Relaxed structures: K(110) on N-ended Ta2N(0001) (ε-Fe2N structure)

The metal film is strained to fit the substrate, and the learned potential PET-MAD placed it. DFT then relaxed the substrate's upper half and the film's two nearest planes, with the rest of the film rigid.

The strained film alone (24 K atoms), relaxed in r2SCAN+rVV10:
24
Lattice="0 9.1434 0 -13.1973 -4.5717 0 0 0 32.9686" pbc="T T F"
K -4.561 -0.303 16.091
K -9.008 -2.173 16.221
K -0.28 0.888 16.193
K -9.202 2.422 16.232
K -4.911 4.254 16.229
K -0.423 5.318 16.243
K -7.112 0.518 19.917
K -2.753 2.247 19.911
K -2.86 6.794 19.942
K -11.516 -0.957 19.96
K -11.649 3.596 19.966
K -7.257 5.07 20.043
K -9.357 -2.362 23.739
K -4.958 -0.838 23.739
K -0.558 0.686 23.739
K -9.357 2.209 23.739
K -4.958 3.733 23.739
K -0.558 5.257 23.739
K -11.556 -0.838 27.488
K -7.157 0.686 27.488
K -2.758 2.209 27.488
K -11.556 3.733 27.488
K -7.157 5.257 27.488
K -2.758 6.781 27.488

The substrate's slab alone (30 N and 60 Ta atoms), relaxed in r2SCAN+rVV10:
90
Lattice="0 9.1434 0 -13.1973 -4.5717 0 0 0 32.9686" pbc="T T F"
Ta -8.837 -2.977 5.501
Ta -11.475 -1.594 5.5
Ta -6.196 -1.594 5.5
Ta -8.715 -0.001 5.504
Ta -3.436 -0.001 5.504
Ta -11.476 1.595 5.501
Ta -6.197 1.595 5.501
Ta -0.919 1.595 5.501
Ta -8.836 2.978 5.5
Ta -3.557 2.978 5.5
Ta -11.354 4.571 5.504
Ta -6.075 4.571 5.504
Ta -0.796 4.571 5.504
Ta -3.558 6.167 5.501
Ta -0.917 7.549 5.5
N -10.557 0 6.625
N -5.278 0 6.625
N 0.001 0 6.625
N -7.918 4.572 6.625
N -2.639 4.572 6.625
Ta -12.324 -3.058 7.87
Ta -9.684 -1.513 7.87
Ta -4.405 -1.513 7.87
Ta -12.306 0 7.868
Ta -7.027 0 7.868
Ta -1.748 0 7.868
Ta -9.684 1.513 7.87
Ta -4.405 1.514 7.87
Ta -12.324 3.058 7.87
Ta -7.045 3.058 7.87
Ta -1.766 3.058 7.87
Ta -9.666 4.572 7.868
Ta -4.387 4.572 7.868
Ta -7.045 6.085 7.87
Ta -1.766 6.085 7.87
N -10.558 -3.048 9.115
N -7.918 -1.524 9.115
N -7.919 1.524 9.115
N -2.639 1.524 9.115
N -10.558 3.048 9.115
N -5.279 3.048 9.115
N 0 3.048 9.115
N -5.279 6.096 9.115
N 0 6.096 9.115
N -2.639 7.619 9.115
Ta -8.803 -3.04 10.377
Ta -11.443 -1.531 10.377
Ta -6.164 -1.531 10.377
Ta -8.788 0 10.378
Ta -3.509 0 10.378
Ta -11.443 1.531 10.377
Ta -6.164 1.531 10.377
Ta -0.885 1.531 10.377
Ta -8.803 3.04 10.377
Ta -3.524 3.04 10.377
Ta -11.427 4.572 10.378
Ta -6.148 4.572 10.378
Ta -0.869 4.572 10.378
Ta -3.524 6.103 10.377
Ta -0.885 7.612 10.377
N -10.558 -0.001 11.552
N -5.279 -0.001 11.552
N 0 -0.001 11.552
N -7.918 4.571 11.552
N -2.639 4.571 11.552
Ta -12.296 -3.01 12.804
Ta -9.655 -1.564 12.804
Ta -12.363 0 12.804
Ta -7.084 0 12.804
Ta -1.805 0 12.804
Ta -9.656 1.562 12.804
Ta -4.377 1.562 12.804
Ta -12.295 3.008 12.804
Ta -7.016 3.008 12.804
Ta -1.737 3.008 12.804
Ta -9.724 4.572 12.804
Ta -4.445 4.571 12.804
Ta -7.017 6.134 12.804
Ta -1.738 6.134 12.804
Ta -4.377 7.579 12.804
N -10.559 -3.048 13.728
N -7.919 -1.524 13.728
N -7.92 1.524 13.728
N -2.64 1.524 13.728
N -10.558 3.048 13.728
N -5.279 3.048 13.728
N 0 3.048 13.728
N -5.28 6.095 13.728
N -0.001 6.095 13.728
N -2.64 7.619 13.728

The strained film alone (24 K atoms), relaxed in r2SCAN+rVV10:
24
Lattice="0 9.1434 0 -13.1973 -4.5717 0 0 0 32.9686" pbc="T T F"
K -9.345 -2.202 15.848
K -4.946 -0.679 15.848
K -0.547 0.845 15.848
K -9.345 2.369 15.848
K -4.946 3.893 15.848
K -0.547 5.417 15.848
K -11.545 -0.679 19.597
K -7.146 0.845 19.597
K -2.747 2.369 19.597
K -11.545 3.893 19.597
K -7.146 5.417 19.597
K -2.747 6.941 19.597
K -9.345 -2.202 23.346
K -4.946 -0.679 23.346
K -0.547 0.845 23.346
K -9.345 2.369 23.346
K -4.946 3.893 23.346
K -0.547 5.417 23.346
K -11.545 -0.679 27.095
K -7.146 0.845 27.095
K -2.747 2.369 27.095
K -11.545 3.893 27.095
K -7.146 5.417 27.095
K -2.747 6.941 27.095
